Relaxed structures: Aea2 Si2CN4(100) on P43212 ZnP2(001)

3 cells of Si2CN4(100) on 4 of ZnP2(001), with [01-3] along [100]; the film is strained by +2.2% and −1.8% in the plane and −0.9% along its normal. The learned potential PET-MAD placed the film on the substrate, for up to three pairs of terminations. DFT then relaxed up to 6 Å on each side of the interface, with the rest of the substrate held and the rest of the film rigid, and the same atoms of each slab alone.

The interface (21 C, 84 N, 64 P, 42 Si and 32 Zn atoms), relaxed in r2SCAN+rVV10:
243
Lattice="10.0732 0 0 0 10.0732 0 0 0 50.4" pbc="T T F"
P 3.63 1.012 7.384
P 8.667 1.012 7.384
P 3.63 6.048 7.384
P 8.667 6.048 7.384
Zn 2.032 4.403 7.791
Zn 7.069 4.403 7.791
Zn 2.032 9.44 7.791
Zn 7.069 9.44 7.791
P 2.632 2.392 8.734
P 7.668 2.392 8.734
P 2.632 7.429 8.734
P 7.668 7.429 8.734
P 0.034 0.035 8.779
P 5.071 0.035 8.779
P 0.034 5.072 8.779
P 5.071 5.072 8.779
P 0.971 1.59 9.977
P 6.008 1.59 9.977
P 0.971 6.626 9.977
P 6.008 6.626 9.977
Zn 4.339 3.268 10.124
Zn 9.375 3.268 10.124
Zn 4.339 8.305 10.124
Zn 9.375 8.305 10.124
Zn 1.743 0.681 11.976
Zn 6.78 0.681 11.976
Zn 1.743 5.718 11.976
Zn 6.78 5.718 11.976
P 3.431 4.037 12.13
P 8.468 4.037 12.13
P 3.431 9.074 12.13
P 8.468 9.074 12.13
P 4.995 4.94 13.324
P 10.032 4.94 13.324
P 4.995 9.977 13.324
P 10.032 9.977 13.324
P 2.56 2.422 13.359
P 7.597 2.422 13.359
P 2.56 7.459 13.359
P 7.597 7.459 13.359
P 4.124 1.519 14.553
P 9.161 1.519 14.553
P 4.124 6.556 14.553
P 9.161 6.556 14.553
Zn 0.775 3.2 14.707
Zn 5.811 3.2 14.707
Zn 0.775 8.236 14.707
Zn 5.811 8.236 14.707
Zn 3.2 0.775 16.568
Zn 8.236 0.775 16.568
Zn 3.2 5.811 16.568
Zn 8.236 5.811 16.568
P 1.519 4.124 16.722
P 6.556 4.124 16.722
P 1.519 9.161 16.722
P 6.556 9.161 16.722
P 2.422 2.56 17.916
P 7.459 2.56 17.916
P 2.422 7.597 17.916
P 7.459 7.597 17.916
P 4.94 4.995 17.951
P 9.977 4.995 17.951
P 4.94 10.032 17.951
P 9.977 10.032 17.951
P 4.064 3.399 19.105
P 4.07 8.454 19.14
P 9.059 3.456 19.175
P 9.055 8.463 19.16
Zn 0.688 1.74 19.29
Zn 5.726 1.705 19.309
Zn 0.661 6.797 19.267
Zn 5.74 6.781 19.332
Zn 3.246 4.367 21.009
P 1.719 0.878 21.201
Zn 8.238 4.447 21.172
P 1.602 6.037 21.242
Zn 8.316 9.294 21.238
P 6.606 0.927 21.336
Zn 3.452 9.245 21.257
P 6.509 6.163 21.488
P 2.495 2.589 22.35
P 7.482 2.623 22.448
P 5.021 4.942 22.441
P 0.166 10.039 22.404
P 0.064 5.111 22.467
P 2.578 7.526 22.561
P 5.183 0.094 22.757
P 7.537 7.65 22.868
P 0.877 3.362 23.514
Zn 9.3 1.749 23.6
Zn 9.636 7.056 23.649
Zn 4.334 2.094 23.666
P 6.085 3.597 23.788
P 1.209 8.671 23.792
Zn 3.719 6.075 24.048
P 6.596 9.143 24.204
N 2.39 5.308 25.416
N 9.025 1.571 25.506
N 5.715 8.576 25.501
Si 1.73 3.782 25.586
Si 5.042 6.913 25.738
Si 8.213 0.161 25.847
N 2.889 2.467 25.754
C 3.497 1.532 26.249
N 9.105 8.858 26.271
C 7.048 4.957 26.439
N 6.32 5.931 26.41
N 7.775 3.986 26.489
C 10.059 8.13 26.502
N 4.131 0.588 26.662
Si 9.027 2.821 26.667
N 0.881 7.36 26.721
N 0.468 3.681 26.791
Si 2.291 6.327 26.756
N 3.749 7.219 26.927
Si 5.522 9.671 26.854
N 6.95 0.504 26.953
N 8.836 2.054 28.226
N 2.116 5.404 28.22
N 5.461 8.765 28.293
Si 0.697 4.452 28.362
Si 7.379 1.189 28.491
Si 4.022 7.858 28.495
N 9.409 5.407 28.775
N 0.985 0.441 28.945
N 4.316 3.793 28.944
C 8.603 6.302 28.898
N 6.079 2.143 29.028
C 5.218 2.992 28.984
N 7.765 7.166 29.024
N 2.706 8.816 29.012
C 1.864 9.683 28.978
Si 0.022 1.787 29.376
Si 3.365 5.145 29.378
Si 6.766 8.495 29.397
N 0.961 3.211 29.546
N 4.312 6.555 29.576
N 7.676 9.937 29.563
N 9.347 1.528 30.914
N 2.632 4.886 30.914
N 5.989 8.243 30.914
Si 8.45 0.086 31.094
Si 1.734 3.444 31.094
Si 5.092 6.802 31.094
N 2.816 2.169 31.443
N 6.173 5.526 31.443
N 9.531 8.884 31.443
C 3.593 1.26 31.6
C 6.951 4.617 31.6
C 0.235 7.975 31.6
N 4.324 0.315 31.767
N 7.682 3.673 31.767
N 0.967 7.03 31.767
Si 9.099 2.766 32.096
Si 2.384 6.124 32.096
Si 5.741 9.482 32.096
N 7.194 0.303 32.264
N 0.479 3.661 32.264
N 3.836 7.019 32.264
N 8.872 1.983 33.625
N 2.157 5.341 33.625
N 5.514 8.699 33.625
Si 7.419 1.09 33.791
Si 0.703 4.448 33.791
Si 4.061 7.806 33.791
N 6.006 1.997 34.134
N 9.364 5.355 34.134
N 2.648 8.713 34.134
C 5.273 2.943 34.291
C 8.631 6.301 34.291
C 1.915 9.659 34.291
N 1.139 0.491 34.449
N 4.497 3.849 34.449
N 7.855 7.207 34.449
Si 0.058 1.769 34.795
Si 3.415 5.126 34.795
Si 6.773 8.484 34.795
N 0.959 3.212 34.969
N 4.317 6.57 34.969
N 7.675 9.928 34.969
N 9.347 1.528 36.311
N 2.632 4.886 36.311
N 5.989 8.243 36.311
Si 8.45 0.086 36.49
Si 1.734 3.444 36.49
Si 5.092 6.802 36.49
N 2.816 2.169 36.84
N 6.173 5.526 36.84
N 9.531 8.884 36.84
C 3.593 1.26 36.997
C 6.951 4.617 36.997
C 0.235 7.975 36.997
N 4.324 0.315 37.163
N 7.682 3.673 37.163
N 0.967 7.03 37.163
Si 9.099 2.766 37.492
Si 2.384 6.124 37.492
Si 5.741 9.482 37.492
N 7.194 0.303 37.661
N 0.479 3.661 37.661
N 3.836 7.019 37.661
N 8.886 1.966 39.012
N 2.171 5.324 39.012
N 5.528 8.682 39.012
Si 7.441 1.064 39.195
Si 0.725 4.422 39.195
Si 4.083 7.779 39.195
N 6.082 2.034 39.587
N 9.44 5.392 39.587
N 2.724 8.75 39.587
C 5.264 2.911 39.737
C 8.622 6.268 39.737
C 1.906 9.626 39.737
N 1.045 0.384 39.901
N 4.403 3.742 39.901
N 7.761 7.099 39.901
Si 0.052 1.735 40.2
Si 3.41 5.093 40.2
Si 6.768 8.451 40.2
N 0.966 3.179 40.365
N 4.324 6.537 40.365
N 7.681 9.895 40.365
N 9.25 1.594 41.709
N 2.534 4.952 41.709
N 5.892 8.309 41.709
Si 8.293 0.188 41.983
Si 1.578 3.546 41.983
Si 4.935 6.904 41.983
C 3.455 1.365 42.436
N 2.666 2.255 42.381
C 6.813 4.723 42.436
N 6.024 5.613 42.381
C 0.097 8.081 42.436
N 9.381 8.971 42.381
N 4.191 0.385 42.474
Si 9.082 3.097 42.498
N 7.549 3.743 42.474
Si 2.366 6.455 42.498
N 0.834 7.101 42.474
Si 5.724 9.812 42.498
N 7.048 0.472 43.054
N 0.332 3.83 43.054
N 3.69 7.188 43.054

The strained slab of Aea2 Si2CN4(100) alone (21 C, 84 N and 42 Si atoms), relaxed in r2SCAN+rVV10:
147
Lattice="10.0732 0 0 0 10.0732 0 0 0 30.72" pbc="T T F"
N 9.523 1.351 6.587
N 2.808 4.709 6.586
N 6.165 8.067 6.587
Si 8.809 0.015 7.133
N 2.759 1.854 7.134
Si 2.094 3.372 7.133
N 6.117 5.212 7.134
Si 5.452 6.73 7.133
N 9.475 8.57 7.134
C 3.716 1.094 7.202
C 7.074 4.452 7.202
C 0.358 7.809 7.202
N 4.605 0.3 7.269
N 7.963 3.658 7.269
N 1.247 7.016 7.269
Si 9.258 2.584 7.674
Si 2.543 5.942 7.674
Si 5.9 9.3 7.674
N 7.317 0.17 7.951
N 0.602 3.528 7.951
N 3.959 6.886 7.951
N 8.892 1.966 9.288
N 2.177 5.323 9.288
N 5.535 8.681 9.288
Si 7.447 1.057 9.453
Si 0.732 4.415 9.453
Si 4.089 7.772 9.453
N 6.079 2.032 9.748
N 9.437 5.39 9.747
N 2.722 8.748 9.747
C 5.262 2.909 9.924
C 8.62 6.267 9.924
C 1.904 9.625 9.924
N 1.05 0.391 10.091
N 4.407 3.749 10.091
N 7.765 7.107 10.091
Si 0.052 1.736 10.468
Si 3.409 5.093 10.468
Si 6.767 8.451 10.468
N 0.956 3.181 10.65
N 4.314 6.539 10.65
N 7.672 9.896 10.65
N 9.348 1.503 11.992
N 2.633 4.86 11.992
N 5.991 8.218 11.992
Si 8.451 0.061 12.172
Si 1.736 3.419 12.172
Si 5.093 6.776 12.172
N 2.817 2.143 12.521
N 6.175 5.501 12.521
N 9.533 8.859 12.521
C 3.594 1.234 12.678
C 6.952 4.592 12.678
C 0.237 7.95 12.678
N 4.326 0.29 12.845
N 7.683 3.647 12.845
N 0.968 7.005 12.845
Si 9.1 2.741 13.174
Si 2.385 6.099 13.174
Si 5.742 9.456 13.174
N 7.195 0.278 13.342
N 0.48 3.636 13.342
N 3.838 6.994 13.342
N 8.873 1.958 14.703
N 2.158 5.316 14.703
N 5.516 8.673 14.703
Si 7.42 1.065 14.869
Si 0.705 4.423 14.869
Si 4.062 7.781 14.869
N 6.007 1.972 15.212
N 9.365 5.33 15.212
N 2.649 8.688 15.212
C 5.274 2.918 15.369
C 8.632 6.276 15.369
C 1.917 9.633 15.369
N 1.141 0.466 15.527
N 4.498 3.824 15.527
N 7.856 7.181 15.527
Si 0.059 1.744 15.873
Si 3.417 5.101 15.873
Si 6.774 8.459 15.873
N 0.96 3.187 16.047
N 4.318 6.545 16.047
N 7.676 9.903 16.047
N 9.348 1.503 17.389
N 2.633 4.86 17.389
N 5.991 8.218 17.389
Si 8.451 0.061 17.568
Si 1.736 3.419 17.568
Si 5.093 6.776 17.568
N 2.817 2.143 17.918
N 6.175 5.501 17.918
N 9.533 8.859 17.918
C 3.594 1.234 18.075
C 6.952 4.592 18.075
C 0.237 7.95 18.075
N 4.326 0.29 18.241
N 7.683 3.647 18.241
N 0.968 7.005 18.241
Si 9.1 2.741 18.57
Si 2.385 6.099 18.57
Si 5.742 9.456 18.57
N 7.195 0.278 18.739
N 0.48 3.636 18.739
N 3.838 6.994 18.739
N 8.887 1.941 20.09
N 2.172 5.299 20.09
N 5.53 8.657 20.09
Si 7.442 1.039 20.273
Si 0.727 4.396 20.273
Si 4.084 7.754 20.273
N 6.083 2.009 20.665
N 9.441 5.367 20.665
N 2.726 8.725 20.665
C 5.265 2.885 20.815
C 8.623 6.243 20.815
C 1.908 9.601 20.815
N 1.046 0.359 20.979
N 4.404 3.716 20.979
N 7.762 7.074 20.979
Si 0.053 1.71 21.278
Si 3.411 5.068 21.278
Si 6.769 8.426 21.278
N 0.967 3.154 21.443
N 4.325 6.512 21.443
N 7.683 9.87 21.443
N 9.251 1.569 22.787
N 2.535 4.926 22.787
N 5.893 8.284 22.787
Si 8.294 0.163 23.061
Si 1.579 3.521 23.061
Si 4.937 6.879 23.061
C 3.456 1.34 23.514
N 2.667 2.23 23.459
C 6.814 4.698 23.514
N 6.025 5.588 23.459
C 0.099 8.056 23.514
N 9.383 8.945 23.459
N 4.192 0.36 23.552
Si 9.083 3.072 23.576
N 7.55 3.718 23.552
Si 2.367 6.429 23.576
N 0.835 7.076 23.552
Si 5.725 9.787 23.576
N 7.049 0.447 24.131
N 0.333 3.805 24.131
N 3.691 7.163 24.131
